Relaxed structures from a DFT study of randomly placed Os atoms on Al sites in Os2Al3 (I4/mmm); 6.0 per 100 lattice sites, or 10% of the Al sites, begun with parallel moments

They can include metastable forms, forms that only their symmetry keeps from distorting, and reference structures, such as a clean host or a free molecule. Many lattices were held, and may come from another functional. Learned potentials proposed many of the starting structures, and made any amorphous part.

A periodic cell (108 Al and 92 Os atoms), relaxed in PBEsol with the lattice free:
200
Lattice="6.1769 12.3956 0.0047 -12.3188 6.1803 0.0053 -0.0026 0.0069 14.3879" pbc="T T T"
Al -9.277 6.154 0.014
Al -6.184 15.56 0.041
Al -6.15 12.349 0.064
Al -3.004 15.591 0.074
Os 0.116 9.336 0.16
Os -4.6 4.619 1.344
Os -1.525 1.59 1.407
Os 1.464 7.557 1.352
Os -4.672 7.756 1.371
Os 1.63 11.001 1.422
Os 1.546 13.923 1.438
Os -1.534 4.61 1.511
Os 1.626 4.65 1.525
Os -1.531 7.723 1.486
Os -10.755 7.764 1.521
Os -4.645 10.809 1.516
Os -1.607 10.814 1.51
Os 4.511 10.841 1.525
Os -7.707 13.899 1.466
Os -1.53 13.94 1.548
Os -7.694 4.666 1.562
Os -7.702 7.694 1.583
Os -4.641 13.961 1.589
Os -4.662 17.051 1.588
Os -7.685 10.848 1.655
Al -3.143 3.069 2.748
Al -6.047 6.135 2.746
Al -3.105 6.175 2.666
Al 0.011 3.102 2.819
Al -6.069 3.156 2.791
Al -3.153 9.2 2.795
Al 2.997 9.158 2.757
Os 0.207 9.343 2.795
Al 0.01 12.393 2.809
Al 6.081 12.423 2.813
Al -9.288 6.171 2.862
Al -0.04 6.158 2.859
Al -6.1 9.203 2.883
Al -9.253 9.252 2.889
Al -6.144 12.412 2.909
Al -3.09 12.396 2.859
Al -6.229 15.512 2.854
Al -3.075 15.514 2.854
Os 3.016 6.381 2.973
Os 3.14 12.578 2.993
Os 1.66 10.881 4.153
Os -4.469 4.772 4.281
Os -4.53 7.514 4.288
Al -1.507 10.739 4.333
Al -1.626 4.621 4.401
Al -7.674 4.658 4.377
Al 1.56 4.691 4.435
Al -10.816 7.716 4.422
Al -7.668 7.675 4.401
Al -1.477 7.833 4.352
Al -4.605 10.794 4.392
Al -7.728 10.857 4.41
Al 4.518 10.894 4.422
Al -4.627 13.968 4.385
Al -1.488 13.96 4.367
Al -4.65 17.05 4.393
Al -1.585 1.56 4.53
Al 1.462 7.766 4.483
Al -7.746 13.928 4.488
Al 1.596 13.958 4.467
Os -6.129 9.219 5.647
Os 0.041 12.339 5.638
Os -3.039 12.379 5.632
Os -6.201 15.502 5.64
Os -6.124 3.139 5.682
Os -0.016 3.118 5.654
Os -9.236 6.176 5.666
Os -0.089 6.196 5.695
Os -3.082 9.243 5.694
Os -9.228 9.268 5.666
Os 3.023 9.345 5.75
Os -6.138 12.362 5.658
Os 6.148 12.393 5.716
Os -3.044 15.476 5.651
Os -3.105 3.131 5.808
Os -6.112 6.145 5.763
Os 3.058 6.213 5.778
Os 0.02 9.342 5.779
Os -3.026 6.219 5.862
Os 3.068 12.428 5.869
Os -1.421 13.911 7.133
Al -4.608 13.956 7.141
Al -7.735 4.63 7.224
Al 1.524 4.628 7.218
Al -10.78 7.746 7.212
Al -7.723 7.737 7.22
Al -7.69 10.816 7.2
Al -4.601 10.809 7.179
Al -1.536 10.827 7.218
Al 4.616 10.859 7.246
Al -7.683 13.931 7.218
Al -4.605 17.024 7.187
Al -1.509 1.558 7.284
Al -4.613 4.618 7.299
Al -1.49 4.589 7.286
Al -4.627 7.773 7.269
Al -1.487 7.815 7.278
Al 1.51 7.759 7.26
Al 1.544 10.843 7.286
Al 1.556 13.945 7.281
Os -6.122 12.369 8.617
Os -9.265 6.167 8.72
Os -6.163 6.171 8.722
Os -3.06 6.204 8.721
Os -6.181 9.274 8.726
Os -9.233 12.371 8.729
Os -3.05 12.397 8.655
Os -6.155 15.491 8.684
Os -3.05 15.466 8.697
Os -0.009 15.469 8.744
Os -3.073 3.092 8.778
Os 0.021 3.098 8.753
Os 0.023 6.206 8.76
Os -9.216 9.292 8.752
Os -3.078 9.318 8.757
Os 0.005 9.324 8.793
Os 3.116 9.278 8.762
Os -0.016 12.398 8.761
Os 3.087 12.39 8.792
Os -6.135 18.572 8.751
Al -4.606 13.952 9.86
Al -1.522 1.539 10.042
Al 1.551 4.647 10.007
Al -7.714 4.651 10.003
Al -4.59 4.654 10.036
Al -1.53 4.651 10.038
Al -10.767 7.728 9.998
Al -7.719 7.684 9.989
Al -4.609 7.723 9.999
Al -1.533 7.745 10.025
Al 1.55 7.772 10.016
Al -4.644 10.837 9.964
Al 4.639 10.846 10.035
Al -7.627 10.916 10.022
Al -1.561 10.857 10.044
Al -7.634 13.876 9.974
Al -1.561 13.934 10.025
Al -4.622 17.005 9.986
Al 1.576 10.831 10.062
Al 1.555 13.942 10.056
Al -6.168 3.113 11.541
Al -3.068 3.082 11.542
Al -6.14 6.166 11.518
Al 3.055 6.236 11.513
Al -6.167 9.23 11.487
Al -9.222 9.284 11.516
Os -5.865 12.575 11.498
Al 0.034 3.091 11.556
Al -9.295 6.149 11.554
Al -12.292 6.182 11.578
Al -3.064 6.215 11.558
Al 0.02 6.206 11.556
Al -3.084 9.264 11.563
Al -0.005 9.298 11.574
Al 3.116 9.268 11.568
Al -3.155 12.409 11.588
Al 0.003 12.39 11.564
Al 3.103 12.404 11.554
Al -6.152 15.461 11.56
Al -3.074 15.517 11.573
Os -7.639 10.873 12.732
Os -1.503 1.549 12.828
Os -1.516 4.645 12.81
Os -7.709 4.659 12.831
Os -4.607 4.651 12.8
Os -7.706 7.71 12.822
Os -4.67 7.759 12.847
Os 4.636 10.831 12.841
Os -1.583 13.945 12.849
Os 1.527 13.952 12.821
Os 1.613 4.625 12.855
Os 1.543 7.749 12.881
Os -10.708 7.763 12.89
Os -1.512 7.77 12.881
Os -4.679 10.763 12.918
Os 1.522 10.829 12.871
Os -1.588 10.858 12.885
Os -7.631 13.872 12.887
Os -4.624 17 12.876
Os -4.573 14.032 13.078
Al -3.07 3.093 14.298
Al 0.038 3.125 14.35
Al -0.051 6.09 14.322
Al -6.161 6.156 14.326
Al -3.069 6.189 14.306
Al 3.108 9.302 14.33
Al -9.18 12.312 14.315
Al -0.039 12.425 14.345
Al 3.139 12.454 14.275
Al -0.014 15.505 14.339
Al -12.311 6.188 14.375
Al -3.068 9.243 14.363
Os -9.028 9.316 14.39
Os -6.382 9.305 14.39
Os -3.17 12.424 14.371

A periodic cell (108 Al and 92 Os atoms), relaxed in PBEsol with the lattice free:
200
Lattice="-12.3343 -0.0025 -0.002 0.0023 0.0033 14.4486 0.0032 15.3979 0.0037" pbc="T T T"
Al -6.212 6.122 0.01
Al -3.101 6.173 0.007
Al -12.312 9.273 0.008
Os -9.277 9.262 0.048
Al -6.152 12.321 0.006
Al -3.093 12.311 0.013
Al -6.202 9.278 0.055
Al -3.096 9.275 0.095
Os -4.695 1.53 1.417
Os -1.5 1.539 1.39
Os -10.865 1.591 1.449
Os -7.646 1.576 1.396
Os -4.578 4.537 1.425
Os -1.594 4.571 1.393
Os -10.795 13.878 1.416
Os -7.696 13.874 1.418
Os -7.723 4.55 1.5
Os -10.804 4.577 1.498
Os -10.782 7.676 1.521
Os -4.661 7.692 1.524
Os -1.456 7.684 1.508
Os -10.78 10.809 1.496
Os -1.489 10.81 1.538
Os -4.59 13.894 1.544
Os -1.52 13.855 1.509
Os -7.726 7.68 1.565
Os -7.714 10.797 1.558
Os -4.637 10.802 1.586
Al -9.245 0.117 2.701
Al -3.078 6.187 2.671
Al -3.054 0.078 2.763
Al -9.261 6.101 2.823
Al -6.145 6.062 2.793
Al -3.062 9.223 2.842
Al -3.056 12.32 2.837
Al -9.259 12.37 2.774
Al -12.322 15.375 2.82
Al -6.2 15.361 2.811
Al -6.088 3.13 2.893
Al -0.098 3.135 2.868
Os -0.016 6.009 2.943
Al -9.258 9.242 2.857
Al -6.168 9.236 2.874
Al -12.301 9.261 2.866
Al -6.173 12.404 2.87
Os -3.088 2.847 2.95
Os -9.23 2.974 2.951
Os -12.257 12.398 2.965
Os -4.393 4.716 4.245
Os -1.72 4.726 4.222
Os -7.935 13.963 4.25
Al -10.751 4.577 4.446
Al -10.817 7.627 4.424
Al -4.631 7.626 4.379
Al -1.474 7.636 4.41
Al -7.715 7.654 4.403
Al -7.719 10.831 4.398
Al -4.62 10.796 4.386
Al -1.496 10.823 4.423
Al -4.556 13.898 4.393
Al -7.735 1.537 4.463
Al -4.598 1.521 4.494
Al -1.554 1.549 4.52
Al -10.788 1.603 4.467
Al -7.766 4.556 4.452
Al -10.79 10.843 4.467
Al -10.722 13.856 4.456
Al -1.516 13.851 4.454
Os -6.179 9.236 5.632
Os -3.061 9.183 5.622
Os -6.202 12.41 5.646
Os -12.287 0.016 5.696
Os -6.124 3.098 5.713
Os -0.044 3.13 5.725
Os -6.156 6.098 5.705
Os -12.3 9.237 5.68
Os -9.26 9.249 5.671
Os -3.079 12.32 5.709
Os -6.168 15.389 5.71
Os -3.098 3.108 5.807
Os -9.249 6.148 5.751
Os -0.003 6.106 5.783
Os -12.302 12.339 5.811
Os -9.227 12.338 5.826
Os -3.053 15.39 5.774
Os -9.256 0.025 5.885
Os -9.262 3.05 5.861
Os -3.049 6.159 5.885
Al -7.716 7.723 7.232
Al -4.734 7.762 7.175
Al -1.426 7.77 7.209
Al -7.685 10.759 7.23
Al -4.668 10.791 7.161
Al -1.506 10.78 7.202
Al -4.63 13.857 7.245
Al -4.625 1.514 7.282
Al -1.502 1.521 7.301
Al -10.872 1.575 7.328
Os -7.682 1.579 7.259
Al -10.788 4.612 7.304
Al -7.711 4.632 7.283
Al -4.69 4.566 7.265
Al -1.477 4.556 7.282
Al -10.774 7.714 7.257
Al -10.797 10.754 7.283
Al -10.815 13.858 7.324
Al -7.671 13.852 7.31
Al -1.515 13.874 7.269
Os -3.086 6.172 8.536
Os -3.087 9.252 8.543
Os -3.088 3.082 8.748
Os -6.166 6.165 8.739
Os -6.164 9.245 8.735
Os -3.076 12.304 8.703
Os -9.243 0.007 8.8
Os -6.158 0.007 8.779
Os -9.241 3.08 8.823
Os -6.165 3.083 8.807
Os -0.007 3.101 8.831
Os -9.251 6.169 8.796
Os -0.004 6.179 8.768
Os -12.327 9.242 8.773
Os -9.247 9.234 8.783
Os -9.246 12.308 8.784
Os -6.136 12.296 8.758
Os -0.028 12.288 8.808
Os -3.082 15.384 8.79
Os 0 15.387 8.818
Al -4.57 7.707 9.892
Al -1.615 7.721 9.92
Al -4.541 4.699 10.043
Al -1.621 4.69 10.046
Al -7.687 7.703 10.049
Al -4.551 10.73 9.986
Al -1.628 10.714 10.021
Al -7.69 10.776 10.047
Al -10.804 1.54 10.102
Al -7.701 1.535 10.097
Al -4.598 1.544 10.079
Al -1.56 1.545 10.08
Al -10.811 4.655 10.099
Al -7.696 4.651 10.089
Al -10.8 7.7 10.072
Al -10.791 10.776 10.078
Al -10.802 13.82 10.086
Al -7.682 13.827 10.073
Al -4.595 13.816 10.05
Al -1.568 13.831 10.064
Os -3.097 6.37 11.493
Os -3.136 9.09 11.502
Al -9.254 3.103 11.595
Al -6.132 3.115 11.586
Al -3.083 3.105 11.598
Al -0.034 3.119 11.6
Al -9.244 6.179 11.628
Al -6.119 6.194 11.604
Al -0.061 6.198 11.61
Al -9.236 9.231 11.626
Al -6.108 9.235 11.615
Al -0.044 9.232 11.612
Al -9.236 12.296 11.592
Al -6.12 12.276 11.608
Al -3.08 12.264 11.641
Al -0.057 12.28 11.599
Al -9.248 15.379 11.592
Al -6.134 15.373 11.588
Al -3.081 15.378 11.616
Al -0.018 15.373 11.599
Os -10.788 1.525 12.888
Os -7.699 1.527 12.868
Os -4.63 1.542 12.869
Os -1.545 1.543 12.872
Os -10.808 4.64 12.904
Os -7.682 4.637 12.883
Os -4.593 4.686 12.903
Os -1.59 4.683 12.918
Os -10.796 7.718 12.925
Os -7.681 7.719 12.924
Os -1.585 10.72 12.949
Os -10.792 10.765 12.898
Os -7.691 10.76 12.914
Os -10.779 13.84 12.884
Os -7.699 13.845 12.877
Os -4.617 13.818 12.901
Os -1.552 13.832 12.917
Os -1.568 7.741 13.041
Os -4.605 10.733 12.975
Os -4.636 7.717 13.058
Al -9.243 3.071 14.348
Al -3.107 3.032 14.357
Al -6.16 3.105 14.359
Al -0.001 3.084 14.357
Al -12.298 6.147 14.418
Al -9.225 6.155 14.423
Al -9.217 12.298 14.38
Al -0.01 12.316 14.381
Al -6.135 15.345 14.36
Os -9.234 15.371 14.44
Al -3.086 15.394 14.391
Al -0.018 15.376 14.361

A periodic cell (108 Al and 92 Os atoms), relaxed in PBEsol with the lattice free:
200
Lattice="6.1889 12.349 -0.0044 -12.378 6.1746 0.0012 -0.0031 3.0838 14.3721" pbc="T T T"
Al 0.01 3.098 0.001
Al -6.19 9.276 0.048
Al -3.092 9.261 0.004
Al 3.089 9.267 0.022
Al 3.076 12.345 0
Al -9.228 12.388 0.022
Al -3.069 12.353 0.023
Al -6.191 18.506 0.014
Al -6.183 12.334 0.061
Al -6.17 15.476 0.061
Os -7.722 4.642 1.414
Os -4.652 4.627 1.403
Os -1.632 4.602 1.442
Os 1.579 4.592 1.427
Os -10.824 7.745 1.428
Os 1.512 7.69 1.421
Os -1.541 1.607 1.509
Os -7.709 7.647 1.484
Os -4.677 7.662 1.5
Os -1.564 7.685 1.488
Os -4.63 10.794 1.538
Os -1.547 10.782 1.54
Os 1.551 10.807 1.52
Os -1.505 13.937 1.503
Os 1.5 13.918 1.498
Os -4.569 17.008 1.541
Os -7.765 10.788 1.553
Os 4.632 10.833 1.57
Os -7.719 13.918 1.567
Os -4.616 13.909 1.555
Al -0.026 6.077 2.684
Al -3.19 3.08 2.824
Al -3.152 6.161 2.81
Al -9.259 9.193 2.824
Al -6.181 9.232 2.809
Al -3.118 9.224 2.817
Al 0.015 9.242 2.766
Al 3.032 9.205 2.827
Al -6.168 12.339 2.805
Al -9.295 12.378 2.774
Al -3.063 12.36 2.808
Al -0.018 12.352 2.791
Al 3.072 12.4 2.789
Al -6.163 15.476 2.811
Al -3.028 15.451 2.806
Al -6.146 18.567 2.809
Os 0.05 3.112 2.938
Os -6.187 5.998 2.933
Al -9.289 6.245 2.855
Os 0.008 15.606 2.931
Os 1.361 7.528 4.23
Al -1.523 7.68 4.344
Al -7.714 10.817 4.325
Al 1.542 10.817 4.335
Al 4.598 10.809 4.284
Al -7.707 13.902 4.307
Al -4.622 13.909 4.337
Al -4.601 16.996 4.34
Al -1.594 4.594 4.377
Al 1.531 4.655 4.388
Al -7.64 7.652 4.401
Al -4.701 7.665 4.419
Os -10.904 7.856 4.387
Al -4.626 10.798 4.353
Al -1.551 10.783 4.353
Al -1.482 13.936 4.388
Al 1.46 13.921 4.401
Al 4.653 13.941 4.36
Al -4.696 4.636 4.525
Al -1.477 16.975 4.493
Os -3.083 9.234 5.622
Os 3.052 9.226 5.596
Os -9.287 12.365 5.633
Os -6.17 12.37 5.63
Os -3.073 12.377 5.625
Os 3.079 12.359 5.623
Os -6.192 15.461 5.606
Os -6.221 18.495 5.639
Os -3.121 3.075 5.688
Os -9.243 6.162 5.708
Os -3.077 6.159 5.663
Os 0.032 9.228 5.669
Os -9.198 9.292 5.68
Os -6.197 9.278 5.658
Os 0 12.301 5.682
Os -3.088 15.447 5.68
Os -0.063 3.167 5.79
Os -0.059 6.119 5.811
Os -0.004 15.411 5.832
Os -6.191 6.171 5.853
Os -10.829 7.718 7.026
Al -4.614 10.779 7.149
Al 4.582 10.774 7.104
Al -7.765 13.879 7.116
Al -7.71 7.723 7.249
Al -4.618 7.739 7.213
Al -1.601 7.737 7.202
Al 1.577 7.72 7.204
Al -10.797 10.805 7.22
Al -7.683 10.83 7.185
Al -1.591 10.795 7.183
Os 1.562 10.788 7.167
Os -4.659 13.922 7.171
Al -1.547 13.878 7.221
Al 1.553 13.89 7.234
Al 4.555 13.929 7.185
Al -4.607 16.96 7.161
Al -4.633 4.612 7.274
Al -1.653 4.619 7.277
Al -1.54 16.958 7.282
Os -6.186 18.576 8.495
Os -6.166 12.365 8.617
Os -6.222 15.427 8.581
Os -0.002 3.054 8.701
Os -3.119 6.166 8.744
Os -0.001 6.192 8.687
Os -9.306 9.248 8.677
Os -6.189 9.265 8.72
Os -3.092 9.277 8.739
Os 0.017 9.26 8.687
Os 3.141 9.293 8.723
Os -9.255 12.341 8.68
Os 0.015 12.317 8.724
Os 3.114 12.304 8.696
Os -3.095 12.373 8.684
Os -3.14 18.521 8.71
Os -6.194 6.166 8.775
Os -3.125 15.449 8.752
Os -0.014 15.412 8.777
Os 3.102 15.417 8.783
Al -4.661 4.602 10.047
Al -1.528 4.65 10.009
Al -10.839 7.713 10
Al -7.756 7.711 10.021
Al -4.65 7.726 10.014
Al -1.578 7.705 9.977
Al 1.597 7.724 9.963
Al -10.85 10.809 9.971
Al -7.721 10.797 9.965
Al -4.66 10.828 9.964
Al -1.544 10.802 10.013
Al 1.547 10.792 10.017
Al -7.717 13.886 9.954
Al -4.662 13.912 9.953
Al -1.564 13.889 10.028
Al 1.558 13.863 10.035
Al 4.667 13.854 10.013
Al -4.727 17.002 9.982
Al -1.542 16.982 10.055
Os -7.495 17.087 10.083
Os -6.194 12.416 11.396
Al -3.138 6.152 11.531
Os 0.027 6.255 11.468
Al 0.005 9.215 11.536
Al -6.19 9.26 11.535
Al -3.127 9.279 11.543
Al 3.206 9.352 11.535
Al -9.245 12.327 11.492
Al -3.128 12.356 11.541
Al -0.006 3.082 11.564
Al -6.19 6.177 11.553
Al -9.283 9.266 11.558
Al -0.01 12.346 11.555
Al 3.175 12.289 11.579
Al -6.241 15.441 11.631
Al -0.008 15.407 11.575
Al 3.105 15.423 11.563
Al -3.121 15.454 11.569
Al -3.123 18.506 11.566
Al -6.216 18.511 11.711
Os -1.52 4.672 12.849
Os -7.758 7.726 12.824
Os -4.624 7.728 12.83
Os -10.829 10.839 12.836
Os -7.714 10.841 12.84
Os -1.543 10.773 12.82
Os 1.538 10.768 12.832
Os -4.672 10.854 12.85
Os 1.569 13.841 12.819
Os -1.589 13.87 12.834
Os 1.553 16.949 12.845
Os -1.56 16.967 12.839
Os -4.653 20.08 12.839
Os -1.578 7.71 12.869
Os 1.625 7.723 12.858
Os -7.748 13.866 12.878
Os -4.68 13.888 12.883
Os 4.634 13.915 12.894
Os -4.661 16.956 12.904
Os -7.728 16.979 13.006
Al -3.135 6.115 14.331
Al -6.202 6.162 14.289
Os -0.017 9.193 14.323
Al -9.287 9.259 14.332
Al -6.192 9.257 14.292
Al -3.13 9.322 14.339
Al -0.018 12.369 14.344
Al -0.015 15.401 14.349
Al -3.11 18.492 14.338
Al -9.237 12.319 14.366
